Relaxed point defects in AgInS2 (Pna21)

Each is one defect in a periodic cell, named by the atoms that it adds and removes. Nearby atoms may have rearranged, and its site needn't be the most stable one. Unless it was free, the lattice is the bulk crystal's, which may come from another functional.

Mg in place of one In atom (Ag12In11MgS24, charge +1), loosely relaxed in r2SCAN:
48
Lattice="-7.0493 0 6.7441 0 -8.2986 6.7441 7.0493 8.2986 6.7441" pbc="T T T"
S 0.609 1.031 2.665
Ag -0.644 -1.092 3.246
S -0.81 -2.056 5.713
S -0.834 -4.158 5.761
S 3.108 0.893 5.79
S -3.876 0.96 5.893
S -0.498 3.135 5.907
S 2.941 5.221 6.034
In -3.077 -1.243 6.708
Ag 4.064 3.035 6.757
Ag -6.092 0.564 6.974
Ag 1.092 1.57 6.997
Mg 1.01 -3.116 7.1
S -6.44 -3.103 9.118
S -2.948 -1.04 9.159
S 3.986 -1.014 9.243
S 0.421 5.168 9.219
S 4.092 3.1 9.302
S 3.968 7.317 9.255
S -2.877 -5.208 9.368
S 0.542 -3.141 9.398
S 0.613 1.059 9.358
S -2.939 3.076 9.357
In 6.433 3.291 10.04
In -4.042 0.989 10.066
In 2.977 1.043 10.146
In -0.584 3.096 10.124
Ag 2.819 5.177 10.051
In -4.085 -7.214 10.15
In -0.524 -5.182 10.173
Ag -4.101 -3.091 10.172
Ag 2.937 -3.137 10.247
Ag -0.626 -1.047 10.221
S 3.031 1.059 12.629
S -0.581 3.089 12.606
S 2.733 5.14 12.589
S -3.996 -3.081 12.68
S -0.669 7.288 12.661
S -0.49 -0.966 12.758
In 0.407 5.184 13.399
In 0.562 -3.08 13.479
In -2.837 -1.091 13.515
In 4.043 -1.001 13.522
Ag -2.897 -5.157 13.585
Ag 4.019 3.155 13.606
Ag 0.681 1.135 13.7
S 0.56 1.179 16.265
Ag -0.667 -1.017 16.843

Mg in place of one In atom (Ag24In23MgS48, charge -1), relaxed in r2SCAN:
96
Lattice="-7.0493 -8.2986 -6.7441 -7.0493 8.2986 -6.7441 14.0985 0 -6.7441" pbc="T T T"
S 0.618 1.056 -17.625
In -4.068 1.05 -16.856
Ag 2.9 -3.122 -16.799
Ag -0.639 -1.044 -16.813
In 2.968 1.044 -16.844
S -4.028 1.006 -14.369
S 3.011 1.002 -14.361
S -0.505 3.132 -14.366
S -4.149 -3.083 -14.262
S 2.911 -3.082 -14.251
S -7.668 -1.067 -14.267
S -0.625 -1.07 -14.26
S 2.911 5.214 -14.267
Ag 4.232 -5.169 -13.452
In 0.567 -3.103 -13.476
In -10.022 -1.036 -13.472
In -2.975 -1.043 -13.472
In 4.139 -1.04 -13.497
In 0.552 5.184 -13.498
Ag -6.415 1.034 -13.433
Ag 0.631 1.03 -13.436
Ag -2.891 3.114 -13.442
Ag 4.158 3.105 -13.444
S 7.547 -3.154 -11.029
S -6.55 -3.146 -10.993
S 0.503 -3.144 -10.989
S -10.066 -1.008 -10.992
S -3.029 -1.011 -10.992
S 4.022 -1.011 -10.998
S 0.502 5.155 -11.007
S 7.557 5.152 -10.991
S 4.019 7.285 -10.997
S 0.622 -7.235 -10.887
S -2.906 -5.208 -10.889
S 4.152 -5.219 -10.891
S -6.43 1.053 -10.886
S 0.618 1.06 -10.883
S 7.672 1.052 -10.883
S -9.95 3.084 -10.883
S -2.905 3.079 -10.889
S 4.152 3.084 -10.887
In -0.556 -5.194 -10.098
In 6.526 -5.159 -10.122
Ag 2.897 -3.125 -10.064
Ag 9.897 -3.116 -10.086
Ag 6.426 -1.085 -10.088
Ag -0.643 -1.044 -10.059
In -4.082 1.039 -10.087
In 2.979 1.035 -10.115
In 10.032 1.044 -10.109
In -7.603 3.094 -10.099
In -0.55 3.106 -10.11
In 6.51 3.092 -10.105
Ag -4.162 5.18 -10.063
Ag 2.884 5.176 -10.064
Ag -0.637 7.255 -10.073
In -7.6 -5.194 -10.039
Ag -4.171 -3.115 -10.019
Ag -7.688 -1.052 -10.015
S -4.016 -7.282 -7.616
S -0.501 -5.161 -7.616
S -7.507 -5.127 -7.608
S -4.015 1.012 -7.612
S 3.027 1.01 -7.627
S 10.08 1.02 -7.619
S -7.541 3.133 -7.614
S -0.497 3.144 -7.63
S 6.55 3.142 -7.618
S -4.177 -3.079 -7.501
S 2.899 -3.083 -7.512
S -7.646 -1.099 -7.497
S -0.623 -1.051 -7.509
S 6.427 -1.065 -7.521
S -4.143 5.218 -7.516
S -7.662 7.239 -7.508
Ag -6.422 -7.227 -6.698
Ag -2.915 -5.14 -6.699
Mg -6.489 -3.104 -6.727
In 0.538 -3.095 -6.735
In -3.002 -1.091 -6.746
In 4.078 -1.043 -6.732
In 11.126 -1.038 -6.741
Ag -6.427 0.992 -6.704
Ag 0.638 1.041 -6.692
Ag 7.693 1.03 -6.7
Ag -2.885 3.115 -6.692
Ag 4.159 3.116 -6.694
In -6.5 5.192 -6.733
In 0.547 5.192 -6.716
S 0.499 -3.146 -4.249
S -3.014 -1.008 -4.246
S 4.022 -1.005 -4.248
S 0.621 1.071 -4.149
S -2.893 3.084 -4.147
In 2.963 1.051 -3.355
Ag -0.634 -1.033 -3.319

Mg in place of one In atom (Ag24In23MgS48, atomic moments summing to 0.8 μB), relaxed in r2SCAN:
96
Lattice="-7.0493 -8.2986 -6.7441 -7.0493 8.2986 -6.7441 14.0985 0 -6.7441" pbc="T T T"
S 0.621 1.058 -17.633
In -4.065 1.056 -16.855
Ag 2.896 -3.118 -16.806
Ag -0.639 -1.039 -16.818
In 2.97 1.047 -16.843
S -4.029 1.013 -14.365
S 3.014 1.01 -14.358
S -0.504 3.133 -14.362
S -4.146 -3.082 -14.263
S 2.919 -3.08 -14.256
S -7.667 -1.059 -14.266
S -0.62 -1.064 -14.264
S 2.914 5.218 -14.272
Ag 4.232 -5.162 -13.455
In 0.57 -3.099 -13.477
In -10.022 -1.036 -13.47
In -2.973 -1.041 -13.472
In 4.142 -1.035 -13.498
Ag 4.165 3.114 -13.451
In 0.554 5.19 -13.493
Ag -6.412 1.04 -13.438
Ag 0.637 1.033 -13.439
Ag -2.888 3.118 -13.446
S -6.545 -3.142 -10.989
S 0.506 -3.138 -10.988
S 7.558 -3.15 -11.023
S -10.061 -1.007 -10.987
S -3.029 -1.011 -10.988
S 4.033 -1.012 -10.995
S 0.505 5.159 -11.002
S 7.559 5.158 -10.989
S 4.023 7.288 -10.994
S 0.623 -7.232 -10.891
S -2.909 -5.201 -10.893
S 4.154 -5.208 -10.895
S -6.432 1.054 -10.889
S 0.621 1.057 -10.885
S 7.672 1.053 -10.887
S -9.953 3.089 -10.89
S -2.905 3.084 -10.891
S 4.153 3.087 -10.892
In -0.556 -5.193 -10.1
In 6.53 -5.16 -10.117
Ag 2.894 -3.118 -10.071
Ag 9.904 -3.114 -10.092
Ag 6.429 -1.084 -10.098
Ag -0.647 -1.041 -10.064
In -4.082 1.045 -10.088
In 2.983 1.039 -10.112
In 10.033 1.049 -10.109
In -7.602 3.097 -10.1
In -0.548 3.106 -10.109
In 6.51 3.096 -10.106
Ag -4.163 5.182 -10.069
Ag 2.886 5.178 -10.067
Ag -0.634 7.259 -10.073
In -7.6 -5.194 -10.047
Ag -4.174 -3.113 -10.022
Ag -7.688 -1.051 -10.022
S -4.021 -7.277 -7.613
S -0.504 -5.159 -7.614
S -7.515 -5.129 -7.61
S -4.018 1.015 -7.609
S 3.027 1.015 -7.623
S 10.085 1.028 -7.617
S -7.539 3.134 -7.613
S -0.498 3.144 -7.626
S 6.554 3.142 -7.615
S -4.171 -3.086 -7.503
S 2.902 -3.082 -7.517
S -7.64 -1.094 -7.502
S 6.432 -1.06 -7.528
S -0.622 -1.047 -7.513
S -4.14 5.219 -7.519
S -7.658 7.245 -7.512
Ag -6.42 -7.222 -6.709
Ag -2.908 -5.141 -6.708
Mg -6.492 -3.103 -6.726
In 0.541 -3.09 -6.734
In -3.002 -1.089 -6.748
In 4.081 -1.041 -6.731
In 11.128 -1.036 -6.739
Ag -6.424 0.996 -6.708
Ag 0.642 1.042 -6.698
Ag 7.701 1.032 -6.706
Ag -2.885 3.118 -6.698
Ag 4.166 3.12 -6.701
In -6.497 5.196 -6.733
In 0.549 5.197 -6.719
S 0.5 -3.141 -4.246
S -3.013 -1.008 -4.245
S 4.027 -1.004 -4.245
S 0.62 1.069 -4.152
S -2.895 3.091 -4.151
In 2.965 1.053 -3.357
Ag -0.636 -1.031 -3.322
